Relaxed structures from a DFT study of 4H-SiC (P63mc) with N on 1.56% of the Si sites (7.6×10²⁰ cm⁻³); periodic array of neutral dopants, site beside 4 C (quasi-cubic), at the undoped r2SCAN lattice

They can include metastable forms, forms that only their symmetry keeps from distorting, and reference structures, such as a clean host or a free molecule. Many lattices were held, and may come from another functional.

A doped cell (64 C, 1 N and 63 Si atoms, net moment 1 μB), relaxed in r2SCAN on the undoped crystal's lattice:
128
Lattice="0 0 10.0772 12.3113 0 0 -6.1556 10.6619 0" pbc="T T T"
Si -1.488 2.618 0.016
Si 7.707 2.662 0.003
Si -3.075 5.333 0.001
Si -0.004 5.322 0
Si 3.085 5.346 0
Si 6.158 5.343 0.003
Si -1.548 7.998 0
Si 1.52 7.985 0.009
Si 4.588 8.011 0.027
Si -4.633 8.064 0.016
Si 3.076 10.629 0.027
Si 0.016 10.661 0
N 5.903 10.516 0.114
C 6.077 10.617 1.696
C 3.074 0.002 1.871
C 1.539 2.661 1.871
C 4.619 2.667 1.882
C 7.695 2.663 1.891
C 10.766 2.661 1.89
C -0.008 5.325 1.889
C 3.073 5.328 1.89
C 6.154 5.332 1.891
C 9.229 5.329 1.892
C -1.548 7.993 1.889
C 1.525 7.989 1.899
C 4.594 7.982 1.905
C 7.687 7.993 1.89
C 3.054 10.65 1.905
C -0.005 10.659 1.89
Si -0.006 1.755 2.447
Si -4.639 9.779 2.447
Si 3.077 1.777 2.505
Si 6.153 1.775 2.519
Si 9.227 1.768 2.525
Si -1.543 4.436 2.524
Si 1.533 4.436 2.513
Si 4.613 4.441 2.519
Si 7.691 4.44 2.523
Si -3.085 7.108 2.524
Si -0.011 7.101 2.524
Si 3.062 7.098 2.534
Si 6.145 7.107 2.525
Si -1.547 9.771 2.513
Si 1.523 9.765 2.534
Si 4.586 9.755 2.512
C 0.001 1.754 4.367
C 3.082 1.779 4.398
C 6.156 1.775 4.414
C 9.231 1.771 4.419
C -1.542 4.432 4.423
C 1.536 4.444 4.405
C 4.615 4.443 4.414
C 7.692 4.441 4.417
C -3.088 7.11 4.423
C -0.007 7.104 4.419
C 3.075 7.109 4.428
C 6.15 7.109 4.419
C -4.636 9.785 4.367
C -1.539 9.771 4.405
C 1.539 9.77 4.428
C 4.62 9.775 4.411
Si 0.002 0.001 5.028
Si 3.075 0.001 5.013
Si 10.777 2.645 5.037
Si 1.539 2.663 5.013
Si 4.617 2.666 5.035
Si 7.693 2.663 5.041
Si -0.002 5.326 5.041
Si 3.076 5.33 5.041
Si 6.153 5.331 5.041
Si 9.229 5.328 5.045
Si -1.544 7.997 5.041
Si 1.533 7.993 5.048
Si 7.679 8.01 5.037
Si -0.002 10.661 5.041
Si 4.617 8.001 5.051
Si 3.082 10.66 5.051
C 0.027 0.016 6.92
C 6.165 0 6.928
C 10.784 2.64 6.947
C 1.542 2.677 6.897
C 4.622 2.668 6.923
C 7.7 2.663 6.929
C -0.001 5.328 6.929
C 3.082 5.34 6.928
C 6.156 5.336 6.929
C 9.231 5.329 6.935
C -1.542 7.997 6.929
C 1.536 7.995 6.934
C 7.679 8.019 6.947
C -3.066 10.659 6.897
C 4.626 8.015 6.951
C 3.099 10.661 6.951
Si 1.57 0.907 7.551
Si 4.624 0.89 7.552
Si 7.707 0.887 7.562
Si 10.821 0.853 7.601
Si 0.01 3.548 7.556
Si 9.242 3.543 7.56
Si 3.082 3.559 7.552
Si 6.161 3.557 7.558
Si -1.539 6.219 7.559
Si 1.538 6.217 7.562
Si 4.621 6.231 7.562
Si 7.69 6.233 7.56
Si -3.078 8.896 7.556
Si -0.002 8.885 7.562
Si 3.071 8.881 7.573
Si 6.149 8.945 7.601
C 4.655 0.894 9.447
C 1.713 0.989 9.373
C 3.102 3.584 9.447
C 7.722 0.887 9.457
C 0.013 3.546 9.451
C 9.262 3.521 9.455
C 6.174 3.564 9.453
C -1.54 6.219 9.454
C 1.534 6.215 9.457
C 4.629 6.244 9.457
C 7.68 6.26 9.455
C -3.078 8.9 9.451
C -0.007 8.883 9.457
C 3.051 8.869 9.467
C 10.885 0.735 9.562
C 6.079 9.059 9.562
Si 3.096 0.02 10.06
Si 1.565 2.672 10.06
Si 4.629 2.673 10.068

A doped cell (64 C, 1 N and 63 Si atoms, net moment 1 μB), relaxed in r2SCAN on the undoped crystal's lattice:
128
Lattice="0 0 10.0772 12.3113 0 0 -6.1556 10.6619 0" pbc="T T T"
Si 4.627 2.672 0.004
Si 7.711 2.659 0.011
Si -3.078 5.331 0.002
Si -0.002 5.327 0.002
Si 3.082 5.344 0.007
Si 6.158 5.348 0.011
Si -1.544 7.997 0.002
Si 1.531 7.992 0.005
Si 4.613 8.06 0.042
Si 3.131 10.627 0.042
Si 0.013 10.659 0.007
C 0.173 0.1 1.815
C 3.114 0.009 1.879
C 7.724 2.633 1.9
C -1.53 2.655 1.884
C 1.564 2.692 1.879
C 4.636 2.676 1.893
C -0.007 5.324 1.89
C 9.231 5.329 1.891
C 3.086 5.351 1.893
C 6.142 5.373 1.9
C -4.621 8.009 1.884
C -1.549 7.994 1.89
C 1.511 7.98 1.893
C 0.022 10.659 1.893
C 4.534 8.164 1.993
C 3.182 10.507 1.993
Si 9.288 1.724 2.544
Si 0.023 1.787 2.499
Si 3.091 1.785 2.512
Si 6.168 1.771 2.526
Si -1.544 4.432 2.52
Si 7.696 4.444 2.528
Si 1.545 4.454 2.518
Si 4.618 4.456 2.526
Si -3.089 7.109 2.52
Si -0.021 7.096 2.523
Si 3.044 7.119 2.541
Si 6.137 7.182 2.544
Si 1.531 9.738 2.541
Si -4.596 9.788 2.499
Si -1.526 9.773 2.518
N 4.339 9.613 2.629
C 4.528 9.722 4.214
C -0.004 1.78 4.392
C 3.079 1.778 4.409
C 6.155 1.773 4.421
C 9.234 1.768 4.427
C -1.546 4.435 4.416
C 1.533 4.439 4.414
C 4.613 4.444 4.421
C 7.689 4.439 4.424
C -3.088 7.105 4.416
C -0.015 7.099 4.418
C 3.048 7.089 4.425
C 6.148 7.113 4.427
C -4.616 9.768 4.392
C -1.545 9.77 4.414
C 1.507 9.757 4.425
Si 6.126 10.645 4.925
Si 3.072 -0.001 5.028
Si 1.535 2.661 5.028
Si 4.616 2.665 5.04
Si 7.693 2.66 5.046
Si 10.774 2.658 5.04
Si -0.007 5.324 5.04
Si 3.068 5.321 5.049
Si 6.15 5.332 5.046
Si 9.229 5.329 5.042
Si -1.549 7.994 5.04
Si 4.586 7.98 5.008
Si 7.689 8.002 5.04
Si 3.048 10.643 5.008
Si -0.013 10.659 5.049
Si 1.519 7.985 5.053
C 6.159 -0.001 6.939
C 1.539 2.668 6.914
C 4.62 2.667 6.929
C 7.697 2.659 6.939
C 10.773 2.662 6.927
C -0.003 5.328 6.929
C 3.079 5.334 6.939
C 6.151 5.336 6.939
C 9.231 5.33 6.93
C -4.62 7.999 6.927
C -1.543 7.995 6.929
C 1.53 7.991 6.937
C 4.608 8.01 6.905
C 3.085 10.647 6.905
C 6.132 10.648 6.859
C -3.075 10.661 6.914
Si 1.533 0.885 7.518
Si 10.773 0.879 7.542
Si 6.148 8.891 7.542
Si 4.618 0.891 7.56
Si 7.709 0.878 7.569
Si 0.001 3.55 7.556
Si 3.08 3.554 7.56
Si 6.158 3.556 7.568
Si 9.236 3.552 7.562
Si -1.541 6.218 7.561
Si 1.534 6.215 7.565
Si 4.615 6.238 7.569
Si 7.694 6.223 7.562
Si -3.081 8.888 7.556
Si -0.006 8.883 7.565
Si 3.073 8.882 7.555
C 1.556 0.899 9.411
C 10.785 0.88 9.445
C 6.155 8.9 9.445
C 4.633 0.894 9.453
C 7.731 0.871 9.49
C 0.005 3.552 9.451
C 3.091 3.566 9.453
C 6.168 3.561 9.466
C 9.241 3.553 9.455
C -1.539 6.219 9.455
C 1.537 6.218 9.458
C 7.697 6.226 9.455
C 4.62 6.26 9.49
C -3.077 8.89 9.451
C -0.003 8.884 9.458
C 3.072 8.881 9.451
Si 0.025 0.015 10.07
Si 3.087 0.009 10.067
Si -1.532 2.658 10.074
Si 1.551 2.669 10.067
Si -4.62 8.006 10.074

A doped cell (64 C, 1 N and 63 Si atoms, net moment 0.7 μB), relaxed in r2SCAN on the undoped crystal's lattice:
128
Lattice="0 0 10.0772 12.3113 0 0 -6.1556 10.6619 0" pbc="T T T"
N 0 0 0.029
Si -1.512 2.648 0.009
Si 1.512 2.648 0.009
Si 4.612 2.663 0
Si 7.699 2.663 0
Si -3.076 5.332 0.001
Si 0 5.333 0.003
Si 3.076 5.332 0.001
Si 6.156 5.336 0
Si -4.619 8.028 0.009
Si -1.537 7.995 0.003
Si 1.537 7.995 0.003
Si 4.619 8.028 0.009
Si -3.107 10.648 0.009
Si 3.107 10.648 0.009
Si 0 10.66 0.001
C 0 0 1.744
C 3.082 0 1.889
C 6.156 0 1.89
C 9.229 0 1.889
C -1.541 2.669 1.889
C 1.541 2.669 1.889
C 4.616 2.665 1.888
C 7.695 2.665 1.888
C -3.078 5.331 1.89
C 0 5.331 1.892
C 3.078 5.331 1.89
C 6.156 5.331 1.888
C -4.614 7.992 1.889
C -1.538 7.996 1.892
C 1.538 7.996 1.892
C 4.614 7.992 1.889
Si 0 1.774 2.473
Si 3.078 1.777 2.519
Si 6.156 1.777 2.52
Si 9.233 1.777 2.519
Si -1.539 4.443 2.523
Si 1.539 4.443 2.523
Si 4.617 4.442 2.52
Si 7.694 4.442 2.52
Si -3.077 7.107 2.523
Si 0 7.108 2.524
Si 3.077 7.107 2.523
Si 6.156 7.108 2.519
Si -4.619 9.775 2.473
Si -1.538 9.773 2.523
Si 1.538 9.773 2.523
Si 4.619 9.775 2.473
C 0 1.765 4.384
C 3.078 1.777 4.414
C 6.156 1.777 4.415
C 9.233 1.777 4.414
C -1.539 4.44 4.419
C 1.539 4.44 4.419
C 4.617 4.442 4.415
C 7.695 4.442 4.415
C -3.08 7.109 4.419
C 0 7.108 4.418
C 3.08 7.109 4.419
C 6.156 7.108 4.414
C -4.627 9.779 4.384
C -1.541 9.775 4.419
C 1.541 9.775 4.419
C 4.627 9.779 4.384
Si 0 0 5.018
Si 3.069 0.001 5.035
Si 6.156 0.001 5.042
Si 9.242 0.001 5.035
Si -1.535 2.658 5.035
Si 1.535 2.658 5.035
Si 4.617 2.665 5.039
Si 7.695 2.665 5.039
Si -3.079 5.33 5.042
Si 0 5.33 5.042
Si 3.079 5.33 5.042
Si 6.156 5.331 5.039
Si -4.622 8.004 5.035
Si -1.54 7.997 5.042
Si 1.54 7.997 5.042
Si 4.622 8.004 5.035
C 0 0 6.908
C 3.065 0 6.933
C 6.156 0.001 6.932
C 9.246 0 6.933
C -1.532 2.655 6.933
C 1.532 2.655 6.933
C 4.615 2.665 6.927
C 7.696 2.665 6.927
C 0 5.33 6.93
C 3.079 5.33 6.932
C 6.156 5.332 6.927
C 9.232 5.33 6.932
C -4.623 8.008 6.933
C -1.539 7.997 6.93
C 1.539 7.997 6.93
C 4.623 8.008 6.933
Si 1.513 0.874 7.577
Si 4.609 0.888 7.559
Si 7.702 0.888 7.559
Si 10.798 0.874 7.577
Si 3.074 3.548 7.559
Si 9.238 3.548 7.559
Si 0 3.553 7.56
Si 6.156 3.554 7.558
Si -1.539 6.219 7.561
Si 1.539 6.219 7.561
Si 4.62 6.226 7.559
Si 7.691 6.226 7.559
Si -3.079 8.885 7.56
Si 0 8.885 7.561
Si 3.079 8.885 7.56
Si 6.156 8.915 7.577
C 1.455 0.84 9.494
C 10.856 0.84 9.494
C 4.598 0.886 9.453
C 7.713 0.886 9.453
C 3.066 3.539 9.453
C 9.245 3.539 9.453
C 0 3.56 9.455
C 6.156 3.554 9.454
C -1.538 6.22 9.456
C 1.538 6.22 9.456
C 4.624 6.237 9.453
C 7.688 6.237 9.453
C -3.073 8.882 9.455
C 0 8.884 9.456
C 3.073 8.882 9.455
C 6.156 8.982 9.494

A doped cell (64 C, 1 N and 63 Si atoms, net moment 1 μB), relaxed in r2SCAN on the undoped crystal's lattice:
128
Lattice="0 0 10.0772 12.3113 0 0 -6.1556 10.6619 0" pbc="T T T"
Si 1.534 2.661 0.004
Si 4.617 2.665 0.005
Si 7.699 2.661 0.004
Si 3.079 5.337 0.004
Si 6.155 5.337 0.004
Si -3.084 10.66 0.004
Si 0.006 10.66 0.004
C 1.518 2.636 1.892
C 7.716 2.636 1.892
C -1.539 2.668 1.883
C 4.617 2.665 1.894
C -3.078 5.331 1.887
C 0 5.331 1.887
C 3.092 5.364 1.892
C 6.141 5.364 1.892
C -4.615 7.995 1.883
C -1.539 7.996 1.887
C 1.537 7.995 1.883
C 4.617 8.203 1.863
C 3.257 10.559 1.863
C 5.977 10.559 1.863
C -3.113 10.658 1.892
C 0.036 10.658 1.892
N 4.617 9.773 2.183
Si -0.051 1.733 2.527
Si 9.284 1.733 2.527
Si 3.07 1.772 2.523
Si 6.164 1.772 2.523
Si -1.539 4.442 2.52
Si 1.535 4.445 2.524
Si 7.698 4.445 2.524
Si 4.617 4.452 2.523
Si -3.078 7.108 2.52
Si 0.001 7.108 2.52
Si 3.091 7.174 2.527
Si 6.143 7.174 2.527
Si -4.68 9.752 2.527
Si -1.539 9.769 2.524
Si 1.602 9.752 2.527
C -0.004 1.771 4.415
C 3.077 1.777 4.416
C 6.156 1.777 4.416
C 9.238 1.771 4.415
C -1.539 4.441 4.413
C 1.54 4.442 4.416
C 4.617 4.443 4.416
C 7.694 4.442 4.416
C -3.079 7.109 4.413
C 0.001 7.109 4.413
C 3.081 7.115 4.415
C 6.152 7.115 4.415
C -4.624 9.773 4.415
C -1.539 9.774 4.416
C 1.546 9.773 4.415
C 4.617 9.773 4.601
Si 3.073 -0.001 5.036
Si 6.16 -0.001 5.036
Si 1.536 2.662 5.036
Si 4.617 2.665 5.041
Si 7.697 2.662 5.036
Si 10.772 2.662 5.038
Si -3.078 5.331 5.038
Si 0 5.331 5.038
Si 3.079 5.335 5.036
Si 6.154 5.335 5.036
Si -1.539 7.996 5.038
Si 1.542 7.998 5.038
Si 4.617 8.005 5.047
Si 7.692 7.998 5.038
Si 3.085 10.658 5.047
Si 6.148 10.658 5.047
C 0.011 0.007 6.94
C 3.077 0 6.928
C 6.156 0 6.928
C 9.222 0.007 6.94
C -1.539 2.668 6.923
C 1.539 2.665 6.928
C 4.617 2.665 6.932
C 7.694 2.665 6.928
C -3.078 5.331 6.927
C 0 5.331 6.927
C 3.078 5.331 6.928
C 6.155 5.331 6.928
C -4.614 7.995 6.923
C -1.539 7.997 6.927
C 1.537 7.995 6.923
C 4.617 7.983 6.94
Si 10.772 0.889 7.544
Si 3.077 8.885 7.544
Si 6.156 8.885 7.544
Si 1.54 0.889 7.566
Si 4.617 0.887 7.561
Si 7.694 0.889 7.566
Si 0 3.553 7.557
Si 3.076 3.555 7.561
Si 6.157 3.555 7.561
Si 9.233 3.553 7.557
Si -1.539 6.219 7.557
Si 1.539 6.22 7.557
Si 4.617 6.218 7.566
Si 7.694 6.22 7.557
Si -3.078 8.885 7.557
Si 0 8.885 7.557
C 10.772 0.894 9.43
C 3.073 8.882 9.43
C 6.161 8.882 9.43
C 1.535 0.886 9.466
C 4.617 0.886 9.461
C 7.699 0.886 9.466
C 0 3.554 9.452
C 3.075 3.555 9.461
C 6.158 3.555 9.461
C 9.234 3.554 9.452
C -1.539 6.219 9.452
C 1.539 6.22 9.452
C 4.617 6.224 9.466
C 7.695 6.22 9.452
C -3.078 8.885 9.452
C 0 8.885 9.452
Si 4.617 8.02 10.047
Si 3.098 10.65 10.047
Si 6.135 10.65 10.047
Si -1.539 2.664 10.07
Si -3.078 5.331 10.076
Si 0 5.331 10.076
Si -4.618 7.997 10.07
Si -1.539 7.997 10.076
Si 1.54 7.997 10.07
